Relaxed crystal structures

NiTe (R-3m), relaxed in r2SCAN:
{"group": "R-3m", "cell": {"a": 3.828, "c": 19.328}, "sites": [["Ni", "6c", 0, 0, 0.1392], ["Te", "6c", 0, 0, 0.4112]]}

PtTe (R3m), no spin, relaxed in r2SCAN:
{"group": "R3m", "cell": {"a": 11.13, "c": 3.837}, "sites": [["Pt", "9b", 0.0859, 0.9141, 0], ["Te", "9b", 0.2197, 0.7803, 0.1526]]}

MgPd5Te2 (I4/mmm), relaxed in PBEsol:
{"group": "I4/mmm", "cell": {"a": 3.962, "c": 19.506}, "sites": [["Mg", "2a", 0, 0, 0], ["Pd", "2b", 0, 0, 0.5], ["Pd", "8g", 0, 0.5, 0.0993], ["Te", "4e", 0, 0, 0.3137]]}

CuIrTe2 (P-3m1), relaxed in PBEsol:
{"group": "P-3m1", "cell": {"a": 4.191, "c": 5.261}, "sites": [["Ir", "1a", 0, 0, 0], ["Cu", "1b", 0, 0, 0.5], ["Te", "2d", "1/3", "2/3", 0.2333]]}

Ni4GeTe2 (R-3m), relaxed in PBEsol:
{"group": "R-3m", "cell": {"a": 3.853, "c": 27.27}, "sites": [["Ge", "3a", 0, 0, 0], ["Ni", "6c", 0, 0, 0.3101], ["Ni", "6c", 0, 0, 0.4034], ["Te", "6c", 0, 0, 0.2195]]}

Ni4SiTe2 (R-3m), relaxed in r2SCAN:
{"group": "R-3m", "cell": {"a": 3.811, "c": 28.334}, "sites": [["Si", "3a", 0, 0, 0], ["Ni", "6c", 0, 0, 0.3115], ["Ni", "6c", 0, 0, 0.4002], ["Te", "6c", 0, 0, 0.2223]]}

Pt2TeSe (R3m), relaxed in r2SCAN:
{"group": "R3m", "cell": {"a": 3.876, "c": 20.264}, "sites": [["Pt", "3a", 0, 0, 0.1296], ["Pt", "3a", 0, 0, 0.8723], ["Te", "3a", 0, 0, 0.397], ["Se", "3a", 0, 0, 0.5909]]}

Rh2Te (Fm-3m), relaxed in PBEsol:
{"group": "Fm-3m", "cell": {"a": 5.974}, "sites": [["Te", "4a", 0, 0, 0], ["Rh", "8c", 0.25, 0.25, 0.25]]}

Rh2Te (I4/mmm), relaxed in r2SCAN:
{"group": "I4/mmm", "cell": {"a": 4.172, "c": 6.368}, "sites": [["Te", "2a", 0, 0, 0], ["Rh", "4d", 0, 0.5, 0.25]]}

Rh2Te (Pnma), relaxed in PBEsol:
{"group": "Pnma", "cell": {"a": 6.668, "b": 3.788, "c": 7.82}, "sites": [["Rh", "4c", 0.0384, 0.25, 0.6564], ["Rh", "4c", 0.1305, 0.25, 0.0762], ["Te", "4c", 0.2466, 0.25, 0.3769]]}
